Relaxed point defects in Mg2PdO4 (P4122)

Each is one defect in a periodic cell, named by the atoms that it adds and removes. Nearby atoms may have rearranged, and its site needn't be the most stable one. Unless it was free, the lattice is the bulk crystal's, which may come from another functional.

One O vacancy (Mg32O63Pd16, charge +2), loosely relaxed in r2SCAN:
111
Lattice="6.0049 6.0049 -8.45 6.0049 -6.0049 -8.45 -6.0049 6.0049 -8.45" pbc="T T T"
Mg 4.543 6.009 -23.237
O 4.488 3.116 -21.239
O 4.463 5.889 -21.177
Pd 3.019 4.52 -21.134
Mg 6.002 4.539 -21.14
O 7.537 3.137 -21.02
Mg 4.486 7.504 -20.067
O 2.91 4.465 -19.129
O 6.132 4.459 -19.079
O 6.131 1.554 -18.975
Pd 7.488 3.003 -19.028
O 2.885 1.5 -18.879
O 8.892 1.52 -18.91
O 2.872 7.52 -18.899
Mg 4.522 4.507 -17.96
O 1.522 2.885 -17.013
O 7.534 2.9 -17.016
O 1.533 6.109 -16.95
O 1.509 8.861 -16.997
O 1.545 0.129 -16.928
O 7.563 0.121 -16.941
Pd 2.998 1.48 -16.903
Mg 6.015 1.472 -16.913
Pd 9.002 1.484 -16.898
Pd 2.976 7.483 -16.896
O 4.455 0.124 -16.841
O 10.459 0.143 -16.846
O 4.49 2.884 -16.781
O 4.445 6.101 -16.804
Mg 1.494 4.499 -15.837
Mg 1.494 10.496 -15.839
O 3.113 1.522 -14.893
O 9.13 1.536 -14.894
O 3.042 7.597 -14.89
Mg 4.574 -0.031 -14.791
O -0.12 1.564 -14.847
O 5.88 1.564 -14.833
Pd 4.466 2.935 -14.782
Pd -1.478 3.013 -14.761
Mg 4.371 6.149 -14.776
O -0.15 7.525 -14.843
Pd -1.497 8.993 -14.791
O -0.131 10.445 -14.75
O 3.12 -1.498 -14.664
O 9.139 -1.523 -14.686
O -0.115 4.466 -14.707
O 3.157 4.479 -14.683
Mg -1.466 6.011 -14.726
Mg 1.452 1.522 -13.698
Mg 7.527 1.511 -13.726
Mg 1.446 7.528 -13.717
O 4.481 -2.875 -12.778
O -1.529 3.126 -12.763
O 4.503 3.127 -12.794
O 4.51 5.844 -12.789
Pd 3.007 -1.471 -12.667
Mg 6.041 -1.471 -12.706
O 4.467 -0.116 -12.726
Pd 3.007 4.525 -12.674
O -1.575 5.878 -12.68
O 7.56 -2.906 -12.579
O 1.557 -0.114 -12.645
O 7.576 -0.117 -12.648
O 1.532 3.146 -12.559
O 7.477 3.134 -12.561
Mg -0.009 4.552 -12.648
O 1.573 5.888 -12.628
Mg 5.979 4.533 -12.43
Mg 4.494 1.494 -11.605
Mg -1.509 7.519 -11.609
Mg 4.506 7.496 -11.636
O 6.199 -1.548 -10.675
O 2.891 4.485 -10.677
Pd 7.515 -3.012 -10.579
O 2.885 -1.512 -10.632
Mg 1.433 0.028 -10.599
Mg 7.499 -0.006 -10.582
Pd 1.474 3.013 -10.555
O -3.152 4.467 -10.647
O 0.125 4.473 -10.596
Mg 1.468 6.01 -10.556
O 6.121 -4.447 -10.515
O 2.866 1.527 -10.461
O 6.109 1.516 -10.495
O 0.103 1.571 -10.518
Pd 7.469 2.981 -10.531
O 6.113 4.446 -10.483
Mg 4.622 -1.522 -9.64
Mg -1.508 4.501 -9.505
Mg 4.461 4.492 -9.432
O 1.524 2.891 -8.559
Mg 5.987 -4.518 -8.452
O 1.508 0.14 -8.528
Pd 2.97 1.483 -8.454
O 4.302 -0.022 -8.373
Mg 5.97 1.413 -8.442
Mg -0.022 1.462 -8.448
O 4.398 -3.028 -8.334
O 4.47 2.841 -8.34
O -1.551 2.88 -8.337
Mg 2.412 -1.447 -7.961
Mg 1.515 4.502 -7.386
O -0.163 1.528 -6.373
O 3.099 1.51 -6.447
Pd -1.5 3.018 -6.335
O -0.113 4.438 -6.298
O 3.134 -1.524 -6.179
Mg 1.484 1.47 -5.286
Pd 2.976 -1.489 -4.192
O 1.491 -0.159 -4.163
Mg 1.457 0 -2.072

One Mg vacancy (Mg31O64Pd16, charge -1, atomic moments summing to 0.9 μB), loosely relaxed in r2SCAN:
111
Lattice="6.0049 6.0049 -8.45 6.0049 -6.0049 -8.45 -6.0049 6.0049 -8.45" pbc="T T T"
Mg 4.522 6.003 -23.232
O 4.489 3.135 -21.229
O 4.453 5.888 -21.176
Mg 6.041 4.594 -21.137
O 7.504 3.102 -21.014
O 2.886 4.481 -19.124
O 6.117 4.453 -19.064
O 6.114 1.54 -18.969
Pd 7.475 2.991 -19.018
Pd 1.504 9.011 -18.987
O 2.881 1.528 -18.901
O 8.874 1.511 -18.92
O 2.918 7.534 -18.899
Mg 4.498 4.5 -17.96
O 1.548 0.124 -16.961
O 7.546 0.108 -16.961
O 1.527 2.883 -17.016
O 7.523 2.878 -17.011
O 1.549 8.903 -16.976
O 4.454 0.112 -16.863
O 10.448 0.109 -16.868
Pd 3.004 1.482 -16.883
Mg 6 1.459 -16.914
Pd 8.994 1.474 -16.916
O 1.56 6.115 -16.939
Mg -0.005 7.477 -16.875
Pd 3.015 7.48 -16.889
O 4.489 2.878 -16.821
O 4.464 6.115 -16.843
Mg 1.506 4.462 -15.816
Mg 7.506 4.498 -15.837
O 3.177 1.531 -14.869
O 5.894 1.544 -14.866
O 9.09 1.531 -14.906
O -0.239 1.574 -14.921
O 3.135 7.517 -14.884
Mg 4.557 -0.021 -14.826
Pd 4.534 3.004 -14.807
O -0.142 4.459 -14.757
Mg -1.471 6.01 -14.788
Mg 4.562 5.996 -14.772
O -0.122 7.557 -14.826
Pd -1.482 9.012 -14.784
O 3.132 -1.549 -14.683
O 9.126 -1.521 -14.679
O 3.135 4.492 -14.686
O 5.906 4.466 -14.723
O -0.126 10.473 -14.737
Mg 7.465 1.514 -13.707
Mg 1.503 7.502 -13.73
O 4.509 -2.903 -12.789
O 4.371 -0.1 -12.774
O -1.532 3.126 -12.808
O 4.403 3.067 -12.817
Pd 3.004 -1.512 -12.675
Pd 9.009 -1.479 -12.677
Mg 5.972 -1.412 -12.667
Mg 3.005 1.444 -12.675
Mg 0.02 4.497 -12.695
Pd 3.002 4.519 -12.677
Mg 5.985 4.498 -12.659
O -1.546 5.886 -12.734
O 4.472 5.88 -12.714
O 7.524 -2.871 -12.574
O 1.638 -0.101 -12.577
O 7.558 -0.117 -12.629
O 1.533 5.879 -12.64
O 1.602 3.066 -12.537
O 7.536 3.126 -12.547
Mg -1.46 1.515 -11.647
Mg -1.506 7.506 -11.625
Mg 4.503 7.502 -11.623
O 2.875 -1.55 -10.668
O -3.106 4.5 -10.674
O 2.87 4.491 -10.669
Pd 7.488 -2.999 -10.569
O 6.132 -1.538 -10.617
Mg 7.49 -0.006 -10.574
O 0.099 4.466 -10.631
O 6.147 4.459 -10.596
Mg 1.444 5.996 -10.582
O 6.127 -4.453 -10.526
Mg 1.45 -0.021 -10.526
O 0.111 1.544 -10.488
O 2.829 1.532 -10.484
Pd 1.471 3.003 -10.547
O 6.238 1.573 -10.436
Mg 4.499 -1.457 -9.538
Mg -1.501 4.497 -9.516
Mg 4.498 4.463 -9.538
Mg 6.007 -4.533 -8.475
O 1.552 0.112 -8.49
Pd 3.001 1.482 -8.469
O 1.516 2.878 -8.532
O 4.452 -3.106 -8.379
O 4.457 0.124 -8.391
Mg 0.005 1.46 -8.44
O -1.519 2.878 -8.342
O 4.477 2.884 -8.337
Mg -4.497 4.548 -7.365
Mg 1.509 4.5 -7.393
O 3.125 1.53 -6.452
Pd 4.498 -2.997 -6.368
O -0.108 1.54 -6.384
Pd -1.469 2.992 -6.335
O -0.111 4.453 -6.288
O 3.104 -1.5 -6.227
Mg 1.506 1.501 -5.279
Pd 3.002 -1.473 -4.226
O 1.546 -0.119 -4.168
Mg 1.471 0.004 -2.114

One Pd vacancy (Mg32O64Pd15, charge -4), loosely relaxed in r2SCAN:
111
Lattice="6.0049 6.0049 -8.45 6.0049 -6.0049 -8.45 -6.0049 6.0049 -8.45" pbc="T T T"
Mg 4.575 6.008 -23.268
O 4.476 3.125 -21.242
O 4.468 5.9 -21.193
Mg 5.998 4.544 -21.12
O 7.519 3.121 -21.031
O 2.797 1.577 -19.097
O 2.884 4.507 -19.146
O 6.113 4.475 -19.078
O 6.116 1.562 -18.999
Pd 7.473 3.008 -19.015
O 8.869 1.525 -18.912
O 2.893 7.507 -18.91
Mg 4.474 4.45 -17.937
O 1.317 3.032 -17.089
O 7.556 0.153 -16.952
O 7.523 2.886 -17.023
O 1.516 8.844 -17.009
Mg 0.129 1.466 -16.889
Mg 5.877 1.466 -16.915
Pd 9.008 1.489 -16.9
O 1.542 6.115 -16.946
O 4.464 6.115 -16.856
Pd 3.003 7.462 -16.901
O 10.46 0.153 -16.85
O 4.687 3.032 -16.714
Mg 1.532 4.449 -15.866
Mg 7.457 4.481 -15.855
Mg 1.482 10.471 -15.843
Mg 4.47 0.055 -14.913
O 9.147 1.526 -14.889
O 3.113 7.508 -14.892
O -0.109 1.562 -14.804
O 5.909 1.569 -14.801
Pd -1.466 3.008 -14.787
Pd 4.54 3.011 -14.782
Mg -1.468 5.997 -14.782
Mg 4.554 5.986 -14.786
O -0.125 7.548 -14.836
Pd -1.496 9.005 -14.784
O 3.112 -1.546 -14.675
O 9.114 -1.516 -14.718
O 3.21 1.577 -14.705
O -0.106 4.475 -14.723
O 3.122 4.507 -14.657
O 5.925 4.525 -14.694
O -0.132 10.429 -14.702
Mg 1.575 1.511 -13.777
Mg 7.521 1.51 -13.751
Mg 1.496 7.499 -13.723
O 4.462 -2.893 -12.778
O -1.511 3.121 -12.771
Pd 3.003 -1.477 -12.675
Mg 6.001 -1.453 -12.67
Pd 9.002 -1.472 -12.695
O 4.456 -0.141 -12.727
O 4.479 3.159 -12.724
Mg 0.009 4.544 -12.682
Pd 3.01 4.532 -12.657
Mg 6.01 4.552 -12.684
O -1.54 5.89 -12.725
O 4.445 5.908 -12.709
O 7.533 -2.846 -12.628
O 1.542 -0.115 -12.627
O 7.566 -0.097 -12.643
O 1.532 3.124 -12.56
O 7.55 3.111 -12.574
O 1.539 5.9 -12.609
Mg 4.492 1.503 -11.673
Mg -1.495 1.495 -11.628
Mg -1.573 7.517 -11.575
Mg 4.489 7.515 -11.601
O 2.893 -1.519 -10.655
O 6.087 -1.481 -10.659
O 6.126 4.419 -10.685
O -3.11 4.459 -10.676
O 6.102 -4.435 -10.552
Pd 7.473 -2.996 -10.571
Mg 1.469 -0.007 -10.569
Mg 7.457 -0.019 -10.567
Pd 1.498 2.999 -10.568
Pd 7.485 2.995 -10.571
O 0.133 4.423 -10.65
O 2.898 4.488 -10.634
O 0.127 1.543 -10.516
O 2.896 1.507 -10.455
O 6.117 1.538 -10.531
Mg 1.432 6.007 -10.533
Mg -4.469 6.061 -10.439
Mg 4.555 -1.523 -9.497
Mg -1.48 4.465 -9.509
Mg 4.601 4.547 -9.481
O 1.518 2.88 -8.552
O 1.551 0.113 -8.508
Mg 6.003 1.446 -8.462
Pd 3.003 1.477 -8.451
O -4.793 5.883 -8.527
O 4.456 0.114 -8.394
Mg 0.004 1.446 -8.44
O 4.488 2.88 -8.35
O -1.211 5.884 -8.377
O 4.488 -3.119 -8.329
O -1.515 2.839 -8.343
Mg 1.407 4.547 -7.42
O -0.11 1.538 -6.371
O 3.11 1.508 -6.446
Pd -1.479 2.994 -6.33
O 3.114 -1.518 -6.247
O -0.12 4.419 -6.219
Mg 1.514 1.502 -5.228
Pd 3.004 -1.478 -4.227
O 1.55 -0.142 -4.176

One Pd vacancy (Mg32O64Pd15, charge -3, atomic moments summing to 0.8 μB), loosely relaxed in r2SCAN:
111
Lattice="6.0049 6.0049 -8.45 6.0049 -6.0049 -8.45 -6.0049 6.0049 -8.45" pbc="T T T"
Mg 4.565 6.009 -23.258
O 4.477 3.125 -21.241
O 4.463 5.897 -21.187
Mg 5.999 4.544 -21.122
O 7.521 3.122 -21.027
O 2.799 1.576 -19.093
O 2.884 4.498 -19.136
O 6.115 4.47 -19.073
O 6.12 1.559 -18.993
Pd 7.477 3.007 -19.013
O 8.875 1.525 -18.91
O 2.889 7.511 -18.908
Mg 4.479 4.459 -17.937
O 1.34 3.014 -17.085
O 7.559 0.144 -16.954
O 7.531 2.883 -17.019
O 1.518 8.851 -17.01
Mg 0.106 1.467 -16.889
Mg 5.899 1.465 -16.913
Pd 9.008 1.489 -16.901
O 1.544 6.117 -16.947
O 4.462 6.117 -16.856
Pd 3.003 7.465 -16.901
O 10.458 0.144 -16.848
O 4.667 3.013 -16.717
Mg 1.527 4.46 -15.864
Mg 7.47 4.487 -15.85
Mg 1.49 10.471 -15.838
Mg 4.482 0.046 -14.885
O 9.14 1.526 -14.892
O 3.117 7.512 -14.894
O -0.113 1.56 -14.809
O 5.905 1.563 -14.809
Pd -1.471 3.007 -14.79
Pd 4.535 3.002 -14.791
Mg -1.467 6 -14.784
Mg 4.553 5.988 -14.787
O -0.124 7.55 -14.836
Pd -1.493 9.005 -14.784
O 3.115 -1.541 -14.674
O 9.118 -1.517 -14.705
O 3.211 1.576 -14.705
O -0.109 4.471 -14.729
O 3.123 4.499 -14.666
O 5.916 4.505 -14.702
O -0.131 10.437 -14.712
Mg 1.56 1.513 -13.767
Mg 7.517 1.509 -13.746
Mg 1.499 7.502 -13.726
O 4.467 -2.89 -12.779
O -1.515 3.123 -12.776
Pd 3.004 -1.478 -12.675
Mg 6.003 -1.455 -12.673
Pd 9.002 -1.475 -12.687
O 4.456 -0.137 -12.724
O 4.483 3.153 -12.74
Mg 0.007 4.545 -12.681
Pd 3.01 4.53 -12.665
Mg 6.009 4.551 -12.68
O -1.543 5.889 -12.724
O 4.447 5.904 -12.713
O 7.53 -2.852 -12.611
O 1.544 -0.116 -12.629
O 7.564 -0.101 -12.639
O 1.53 3.125 -12.561
O 7.545 3.115 -12.573
O 1.543 5.896 -12.615
Mg 4.494 1.506 -11.662
Mg -1.498 1.498 -11.627
Mg -1.555 7.518 -11.587
Mg 4.494 7.514 -11.606
O 2.889 -1.519 -10.659
O 6.097 -1.501 -10.65
O 6.125 4.429 -10.664
O -3.113 4.463 -10.677
Pd 7.479 -3.004 -10.56
Mg 1.467 -0.006 -10.569
Mg 7.458 -0.017 -10.566
Pd 1.493 2.999 -10.568
Pd 7.486 2.997 -10.572
O 0.132 4.431 -10.641
O 2.893 4.486 -10.647
O 6.107 -4.441 -10.543
O 0.124 1.544 -10.517
O 2.892 1.511 -10.456
O 6.119 1.541 -10.528
Mg -4.48 6.05 -10.468
Mg 1.441 6.008 -10.543
Mg 4.542 -1.518 -9.503
Mg -1.487 4.466 -9.513
Mg 4.569 4.535 -9.489
O 1.52 2.881 -8.554
O 1.551 0.114 -8.507
Mg 6.002 1.449 -8.46
Pd 3.003 1.477 -8.451
O -4.738 5.918 -8.53
O 4.455 0.115 -8.397
Mg 0.003 1.449 -8.443
O -1.26 5.914 -8.371
O 4.479 -3.12 -8.333
O -1.517 2.846 -8.342
O 4.484 2.881 -8.348
Mg 1.437 4.535 -7.413
O -0.113 1.54 -6.375
O 3.113 1.512 -6.447
Pd -1.48 2.996 -6.331
O 3.117 -1.518 -6.243
O -0.119 4.429 -6.238
Mg 1.512 1.507 -5.241
Pd 3.002 -1.478 -4.227
O 1.55 -0.136 -4.179

One interstitial O atom (Mg32O65Pd16, charge -2), loosely relaxed in r2SCAN:
113
Lattice="6.0049 6.0049 -8.45 6.0049 -6.0049 -8.45 -6.0049 6.0049 -8.45" pbc="T T T"
Mg 4.547 5.96 -23.249
O 4.502 3.099 -21.233
O 4.466 5.86 -21.181
Pd 3.015 4.495 -21.136
Mg 6.015 4.531 -21.131
O 7.538 3.121 -21.023
Mg 4.488 7.468 -20.059
O 2.878 4.436 -19.134
O 6.121 4.463 -19.06
O 6.126 1.562 -18.972
Pd 7.494 3.014 -19.014
O 2.902 1.469 -18.904
O 8.897 1.538 -18.91
O 2.875 7.498 -18.94
Mg 4.487 4.525 -17.945
O 7.526 0.129 -16.963
O 1.536 2.829 -17.036
O 7.537 2.894 -17.007
O 1.519 8.843 -17.015
O 1.558 0.091 -16.947
O 10.458 0.091 -16.856
Mg 0.003 1.443 -16.901
Pd 3.006 1.471 -16.907
Mg 6.007 1.475 -16.901
Pd 9.009 1.468 -16.896
O -0.015 5.095 -16.867
O 1.802 6.161 -16.948
O 4.537 6.162 -16.875
Pd 3.098 7.536 -16.935
O 4.486 0.129 -16.838
O 4.478 2.893 -16.795
Mg 1.512 10.463 -15.864
Mg 1.423 4.474 -15.842
O 3.117 1.539 -14.892
O 9.112 1.467 -14.899
Mg -1.386 5.879 -14.881
O 3.171 7.574 -14.905
Mg 4.537 0.022 -14.789
O -0.115 1.485 -14.821
O 5.888 1.561 -14.83
Pd 4.522 3.015 -14.788
Mg 4.555 6.026 -14.815
O -0.106 7.484 -14.849
Pd -1.463 8.953 -14.797
O 9.143 -1.561 -14.695
O 3.122 -1.498 -14.679
O 5.894 -1.492 -14.728
Pd -1.472 2.94 -14.742
O 3.12 4.493 -14.69
O 5.895 4.464 -14.742
O -0.101 10.425 -14.748
O -0.071 4.296 -14.512
Mg 1.537 7.506 -13.766
Mg 1.505 1.516 -13.718
Mg 7.51 1.488 -13.722
O 4.466 -2.879 -12.789
O 4.478 3.123 -12.778
Pd 3.006 -1.47 -12.667
Mg 6.022 -1.473 -12.745
O 4.45 -0.102 -12.719
O -1.557 3.078 -12.738
Pd 3.004 4.536 -12.681
Mg 6.001 4.533 -12.673
O -1.561 5.864 -12.727
O 4.464 5.895 -12.739
O 7.565 -2.925 -12.61
O 1.546 -0.11 -12.612
O 7.576 -0.14 -12.633
O 1.547 3.124 -12.556
O 7.515 3.102 -12.571
Mg -0.013 4.53 -12.597
O 1.558 5.903 -12.629
Mg 4.47 1.504 -11.586
Mg -1.5 7.489 -11.633
O 6.097 -1.682 -10.821
O 2.892 -1.512 -10.658
O -3.134 4.447 -10.66
O 2.886 4.507 -10.669
Pd 7.483 -3.06 -10.605
Pd 1.462 3.048 -10.556
Pd 7.473 2.953 -10.557
O 6.112 4.423 -10.605
O 0.112 4.515 -10.616
Mg 1.472 6.027 -10.56
O 6.125 -4.512 -10.53
Mg 7.419 -0.107 -10.498
Mg 1.454 0.021 -10.536
O 6.118 1.481 -10.51
O 0.108 1.582 -10.525
O 2.833 1.572 -10.449
Mg 4.592 -1.528 -9.505
Mg -1.489 4.546 -9.508
Mg 4.497 4.459 -9.489
O 1.42 3.021 -8.576
O 1.466 0.159 -8.478
Mg 6.006 1.218 -8.455
Mg -0.001 1.551 -8.451
O 4.196 0.17 -8.426
Pd 2.903 1.536 -8.422
O 4.474 -3.178 -8.313
O 4.487 2.839 -8.34
O -1.428 3.018 -8.321
Mg 1.525 -1.477 -7.407
Mg 1.489 4.548 -7.39
O 3.136 1.49 -6.418
O -0.106 1.581 -6.375
Pd -1.459 3.046 -6.342
O 3.139 -1.569 -6.222
Mg 1.523 1.466 -5.296
Pd 2.997 -1.506 -4.218
O 1.545 -0.141 -4.174
Mg -1.501 1.514 -3.182
Mg 1.463 -0.04 -2.106

One interstitial O atom (Mg32O65Pd16, charge -1, atomic moments summing to 0.9 μB), loosely relaxed in r2SCAN:
113
Lattice="6.0049 6.0049 -8.45 6.0049 -6.0049 -8.45 -6.0049 6.0049 -8.45" pbc="T T T"
Mg 4.549 5.987 -23.249
O 4.49 3.114 -21.236
O 4.465 5.876 -21.182
Pd 3.011 4.516 -21.132
Mg 6.01 4.536 -21.131
O 7.53 3.117 -21.026
Mg 4.495 7.494 -20.075
O 2.894 4.462 -19.125
O 6.119 4.455 -19.065
O 6.12 1.545 -18.973
Pd 7.48 2.998 -19.016
O 2.894 1.491 -18.908
O 8.88 1.517 -18.908
O 2.889 7.524 -18.918
Mg 4.504 4.504 -17.944
O 7.517 0.088 -16.964
O 1.6 2.814 -17.015
O 7.518 2.873 -17.009
O 1.526 8.875 -17.009
O 1.554 0.103 -16.947
O 10.46 0.103 -16.856
Pd 3.027 1.448 -16.906
Mg 6.007 1.442 -16.901
Pd 8.987 1.447 -16.896
Mg 0.002 1.479 -16.901
O -0.001 4.677 -16.893
O 4.494 6.139 -16.859
O 1.689 6.18 -16.928
Mg 0.002 7.369 -16.902
Pd 3.056 7.524 -16.912
O 4.497 0.088 -16.838
O 4.496 2.873 -16.792
Mg 1.514 10.491 -15.851
Mg 1.535 4.48 -15.834
O 3.134 1.519 -14.894
O 9.12 1.491 -14.894
O 3.152 7.55 -14.899
Mg 4.55 -0.001 -14.79
O -0.12 1.531 -14.832
O 5.893 1.544 -14.829
Pd -1.488 2.979 -14.775
Pd 4.535 2.999 -14.786
Mg -1.467 5.971 -14.811
Mg 4.558 6.015 -14.795
O -0.12 7.517 -14.844
Pd -1.475 8.988 -14.794
O 3.131 -1.516 -14.678
O 5.899 -1.53 -14.715
O 9.135 -1.537 -14.689
O 3.148 4.486 -14.678
O 5.897 4.456 -14.736
O -0.108 10.444 -14.745
O -0.12 4.414 -14.622
Mg 1.519 7.504 -13.753
Mg 1.511 1.505 -13.737
Mg 7.514 1.5 -13.727
O 4.475 -2.882 -12.774
O -1.537 3.109 -12.768
O 4.486 3.118 -12.776
Pd 3.002 -1.48 -12.674
Mg 6.018 -1.461 -12.71
O 4.451 -0.114 -12.718
Pd 3.008 4.526 -12.676
Mg 6.005 4.537 -12.671
O -1.565 5.886 -12.723
O 4.463 5.888 -12.723
O 7.547 -2.895 -12.583
O 1.547 -0.117 -12.629
O 7.575 -0.12 -12.63
O 1.536 3.122 -12.577
O 7.525 3.114 -12.566
Mg -0.01 4.543 -12.641
O 1.557 5.89 -12.634
Mg 4.49 1.499 -11.599
Mg -1.505 7.505 -11.625
Mg 4.498 7.51 -11.615
O 6.13 -1.588 -10.728
O 2.863 -1.52 -10.673
O -3.126 4.468 -10.663
O 2.878 4.488 -10.673
Pd 7.497 -3.025 -10.576
Mg 1.452 0.01 -10.557
Pd 1.466 3.018 -10.569
Pd 7.484 2.984 -10.558
O 6.118 4.44 -10.606
O 0.11 4.474 -10.636
Mg 1.459 6.004 -10.561
O 6.128 -4.473 -10.519
Mg 7.478 -0.032 -10.544
O 2.857 1.544 -10.453
O 6.13 1.514 -10.509
O 0.11 1.559 -10.527
Mg 4.478 -1.526 -9.519
Mg -1.483 4.509 -9.507
Mg 4.495 4.486 -9.501
O 1.455 2.945 -8.576
O 1.515 0.134 -8.494
Mg 0.002 1.497 -8.451
O 4.32 0.177 -8.427
Pd 2.953 1.519 -8.441
O 4.409 -3.192 -8.336
O -1.454 2.945 -8.325
O 4.482 2.87 -8.343
Mg 1.506 -1.5 -7.408
Mg 1.487 4.509 -7.394
O 3.121 1.519 -6.434
O -0.106 1.559 -6.375
Pd -1.462 3.019 -6.332
O 3.116 -1.542 -6.227
Mg 1.515 1.491 -5.278
Pd 2.999 -1.488 -4.219
O 1.545 -0.128 -4.17
Mg 1.46 -0.017 -2.103

One interstitial Mg atom (Mg33O64Pd16, charge +2), loosely relaxed in r2SCAN:
113
Lattice="6.0049 6.0049 -8.45 6.0049 -6.0049 -8.45 -6.0049 6.0049 -8.45" pbc="T T T"
O 5.904 4.47 -23.175
Mg 4.573 6.019 -23.212
O 4.526 3.147 -21.215
Mg 6.132 4.482 -21.174
Pd 3.04 4.525 -21.08
O 7.619 3.075 -21.026
O 4.521 5.889 -20.95
O 6.265 4.445 -19.132
O 6.159 1.53 -18.963
Pd 1.508 3.015 -18.985
Pd 7.545 2.962 -19.018
O 2.968 4.531 -19.032
Pd 1.49 8.995 -18.983
O 2.88 1.522 -18.856
O 8.907 1.465 -18.881
Mg 4.78 5.548 -18.876
O 2.932 7.487 -18.9
O 7.551 2.853 -17.014
Mg 3.291 4.409 -17.024
O 1.556 8.834 -16.971
O 1.535 0.127 -16.903
O 7.568 0.089 -16.94
Pd 3.022 1.446 -16.856
Pd 9.017 1.45 -16.883
Mg 0.004 1.477 -16.852
Mg 6.019 1.465 -16.903
O 1.64 3.009 -16.944
O 1.679 5.958 -16.92
O 4.46 6.032 -16.932
Mg 0.002 7.447 -16.872
Pd 3.031 7.461 -16.886
O 4.461 0.1 -16.835
O 10.478 0.102 -16.832
O 4.479 2.855 -16.747
Mg 7.45 4.485 -15.878
Mg 1.269 4.509 -15.603
O 3.149 1.476 -14.86
O 9.134 1.498 -14.866
O 3.156 7.484 -14.894
Mg 4.576 -0.031 -14.771
O 5.902 1.528 -14.818
O -0.141 1.604 -14.79
O 3.105 4.46 -14.767
O -0.114 7.541 -14.825
Pd -1.464 9.017 -14.771
O 3.165 -1.554 -14.684
Pd 4.54 2.955 -14.748
O 5.872 4.433 -14.702
Mg 4.58 5.994 -14.72
O 9.162 -1.497 -14.617
O -0.29 4.525 -14.641
Mg 1.519 1.475 -13.725
Mg 7.512 1.506 -13.714
Mg 1.524 7.49 -13.73
O 4.542 -2.915 -12.789
O 4.461 3.105 -12.751
O -1.588 3.24 -12.801
Pd 3.07 -1.512 -12.68
Mg 6.038 -1.475 -12.67
O 4.506 -0.138 -12.713
Pd 2.973 4.494 -12.684
O 4.428 5.857 -12.685
O -1.633 5.96 -12.68
O 1.628 -0.143 -12.646
O 7.589 -0.123 -12.607
O 1.467 3.114 -12.589
Mg 5.985 4.521 -12.634
Mg -0.072 4.607 -12.629
O 1.528 5.858 -12.642
O 7.578 -2.881 -12.532
O 7.517 3.12 -12.532
Mg -1.53 1.733 -11.707
Mg 4.529 1.481 -11.603
Mg -1.5 7.566 -11.556
O 2.963 -1.579 -10.681
O 2.835 4.418 -10.696
O 6.156 -1.542 -10.597
Mg 1.605 -0.039 -10.585
Mg 7.454 0.008 -10.577
Pd 1.448 2.953 -10.58
O 0.09 4.411 -10.605
O 6.129 4.43 -10.564
O -3.14 4.486 -10.647
Mg 1.453 5.978 -10.551
O 6.144 -4.41 -10.46
O 0.041 1.412 -10.531
O 2.898 1.52 -10.458
O 6.145 1.525 -10.467
Mg 4.528 -1.515 -9.482
Mg -1.52 4.493 -9.486
Mg 4.482 4.486 -9.494
O 1.526 2.869 -8.575
O 1.569 0.11 -8.525
Pd 3.012 1.481 -8.45
O 4.465 0.115 -8.379
Mg 0.044 1.447 -8.424
O 4.48 -3.131 -8.316
O -1.516 2.845 -8.348
O 4.486 2.882 -8.323
Mg -4.478 4.486 -7.381
Mg 1.54 4.482 -7.378
O -0.101 1.508 -6.392
O 3.105 1.569 -6.444
Pd 4.448 -2.971 -6.321
Mg 4.45 0.051 -6.295
Pd -1.45 2.973 -6.336
O -0.086 4.419 -6.285
O 3.037 -1.495 -6.216
Mg 1.508 1.5 -5.259
Pd 2.937 -1.421 -4.206
O 1.474 -0.091 -4.124
Mg -1.488 1.496 -3.144
Mg 1.454 0.003 -2.068
